Crystal record: La4Pt2Si5Ge (Fmm2)

La4Pt2Si5Ge was built from La2PtGe3 (Pmm2; itself a constructed crystal) by replacing 83.3% of the Ge by Si in an ordered pattern.

We optimised the atoms and lattice with plane-wave r2SCAN, keeping the symmetry. For comparison we relaxed it with the hybrid HSE06 and PBEsol.

Computing times, on virtual CPUs of a shared Intel Xeon server
Method | k-points | One run
r2SCAN | 5×5×5 | 2.9 min on 2 CPUs
PBEsol | 5×5×5 | 2.9 min on 1 CPU
HSE06 | 5×5×5 | 3.8 min on 8 CPUs
One run is the wall time to compute the 12-atom cell from scratch, at fixed geometry with those k-points, plus any analysis of its bands, orbitals and charges, which differs between methods.

HSE06 tends to make a metal's bands too wide and its moments too large, so a GGA is often nearer to measurement. The density of states is a broadened average over interpolated bands, and can be 20% or more from the value at the Fermi level itself.

Property | r2SCAN | HSE06 | PBEsol
Formation energy (eV/atom) | −1.054 | −1.082 | −1.000
Volume per atom (Å³) | 22.24 | 22.01 | 21.50
Bulk modulus (GPa) | n/a | n/a | 100
Density of states within 0.4 eV of E_F (states/eV per atom) | 0.46 | 0.37 | 0.50
Shear modulus (GPa) | n/a | n/a | 55
Debye temperature from elasticity (K) | n/a | n/a | 324

It has no band gap in r2SCAN. It has none in HSE06 either.

At 0 K, r2SCAN finds no imaginary vibration at the zone centre. Its r2SCAN energy of mixing from La2PtGe3 and La2PtSi3 in the Pmm2 structure is −6 meV/atom.

{"space_group": "Fmm2 (No. 42)", "abc_angstrom": [8.466, 8.758, 14.398], "angles": [90, 90, 90], "sites": [["Si", "8d", 0.2441, 0, 0.3289], ["Si", "4a", 0, 0, 0.0867], ["Si", "4a", 0, 0, 0.5831], ["Si", "4a", 0, 0, 0.4162], ["Ge", "4a", 0, 0, 0.9168], ["La", "8b", 0.25, 0.25, 0.4973], ["La", "8c", 0, 0.2516, 0.249], ["Pt", "8d", 0.2505, 0, 0.1637]]}